Relaxed structures: I41/amd YSi2(001) on Fm-3m Co2FeSi(100)

1 cell of YSi2(001) on 1 of Co2FeSi(100), with [100] along [011]; the film is strained by −0.1% and −0.1% in the plane and +0.2% along its normal. The learned potential PET-MAD placed the film on the substrate, for up to three pairs of terminations. DFT then relaxed up to 6 Å on each side of the interface, with the rest of the substrate held and the rest of the film rigid, and the same atoms of each slab alone.

The interface (10 Co, 5 Fe, 13 Si and 4 Y atoms), relaxed in r2SCAN+rVV10:
32
Lattice="3.9508 0 0 0 3.9508 0 0 0 40.32" pbc="T T F"
Si 0 0 6.801
Fe 1.975 1.975 6.801
Co 1.975 0 8.198
Co 0 1.975 8.198
Fe 0 0 9.595
Si 1.975 1.975 9.595
Co 1.975 0 10.992
Co 0 1.975 10.992
Si 0 0 12.389
Fe 1.975 1.975 12.389
Co 1.975 0 13.785
Co 0 1.975 13.785
Si 1.976 1.975 15.184
Fe 0 3.95 15.187
Co 0 1.974 16.565
Co 1.976 3.95 16.562
Fe 1.976 1.975 17.933
Si 0.001 3.949 18.027
Co 0.001 1.974 19.322
Co 1.976 3.95 19.312
Si 1.976 1.974 20.49
Y 0.001 3.949 21.695
Si 1.977 1.973 22.891
Si 0.002 1.973 24.166
Y 1.979 3.948 25.334
Si 0.003 1.973 26.559
Si 0.008 0.001 27.817
Y 1.982 1.976 28.934
Si 0.004 0 30.128
Si 1.978 0.001 31.378
Y 0.002 1.974 32.571
Si 1.974 3.947 33.665

The slab of Fm-3m Co2FeSi(100) alone (10 Co, 5 Fe and 5 Si atoms), relaxed in r2SCAN+rVV10:
20
Lattice="3.9508 0 0 0 3.9508 0 0 0 25.6" pbc="T T F"
Si 0 0 6.514
Fe 1.975 1.975 6.514
Co 1.975 0 7.911
Co 0 1.975 7.911
Fe 0 0 9.308
Si 1.975 1.975 9.308
Co 1.975 0 10.705
Co 0 1.975 10.705
Si 0 0 12.102
Fe 1.975 1.975 12.102
Co 1.975 0 13.498
Co 0 1.975 13.498
Fe 0 0 14.913
Si 1.975 1.976 14.923
Co 1.976 0 16.249
Co 0 1.975 16.249
Si 0 0 17.744
Fe 1.975 1.976 17.731
Co 1.975 0 18.972
Co 0 1.975 18.972

The strained slab of I41/amd YSi2(001) alone (8 Si and 4 Y atoms), relaxed in r2SCAN+rVV10:
12
Lattice="3.9508 0 0 0 3.9508 0 0 0 26.88" pbc="T T F"
Si 1.978 1.971 6.965
Y 0.003 3.946 8.056
Si 1.979 1.971 9.231
Si 0.004 1.972 10.508
Y 1.981 3.949 11.717
Si 0.005 1.974 12.805
Si 0.01 0.002 14.063
Y 1.984 1.978 15.179
Si 0.006 0.002 16.374
Si 1.98 0.002 17.624
Y 0.003 1.975 18.817
Si 1.976 3.949 19.911

The interface (10 Co, 5 Fe, 13 Si and 4 Y atoms), relaxed in r2SCAN+rVV10:
32
Lattice="3.9508 0 0 0 3.9508 0 0 0 40.32" pbc="T T F"
Co 1.975 0 6.701
Co 0 1.975 6.701
Fe 0 0 8.097
Si 1.975 1.975 8.097
Co 1.975 0 9.494
Co 0 1.975 9.494
Si 0 0 10.891
Fe 1.975 1.975 10.891
Co 1.975 0 12.288
Co 0 1.975 12.288
Fe 0 0 13.685
Si 1.975 1.975 13.685
Co 1.975 0 15.075
Co 0 1.975 15.077
Si 3.95 0 16.486
Fe 1.976 1.975 16.455
Co 1.974 0 17.832
Co 0.001 1.975 17.849
Si 1.977 1.976 19.15
Fe 3.949 0 19.409
Si 1.973 0 20.645
Y 3.949 1.976 21.815
Si 1.975 0 23.032
Si 0.001 0.002 24.312
Y 1.978 1.978 25.491
Si 0.003 0.003 26.696
Si 0.008 1.982 27.954
Y 1.982 0.007 29.07
Si 0.003 1.981 30.265
Si 1.978 1.982 31.515
Y 0.001 0.004 32.708
Si 1.974 1.977 33.802

The slab of Fm-3m Co2FeSi(100) alone (10 Co, 5 Fe and 5 Si atoms), relaxed in r2SCAN+rVV10:
20
Lattice="3.9508 0 0 0 3.9508 0 0 0 25.6" pbc="T T F"
Co 1.975 0 6.514
Co 0 1.975 6.514
Fe 0 0 7.911
Si 1.975 1.975 7.911
Co 1.975 0 9.308
Co 0 1.975 9.308
Si 0 0 10.705
Fe 1.975 1.975 10.705
Co 1.975 0 12.102
Co 0 1.975 12.102
Fe 0 0 13.498
Si 1.975 1.975 13.498
Co 1.975 0 14.891
Co 0 1.975 14.891
Si 0 0 16.286
Fe 1.975 1.976 16.297
Co 1.976 0 17.677
Co 0 1.975 17.677
Fe 0 0 19.132
Si 1.975 1.976 19.057
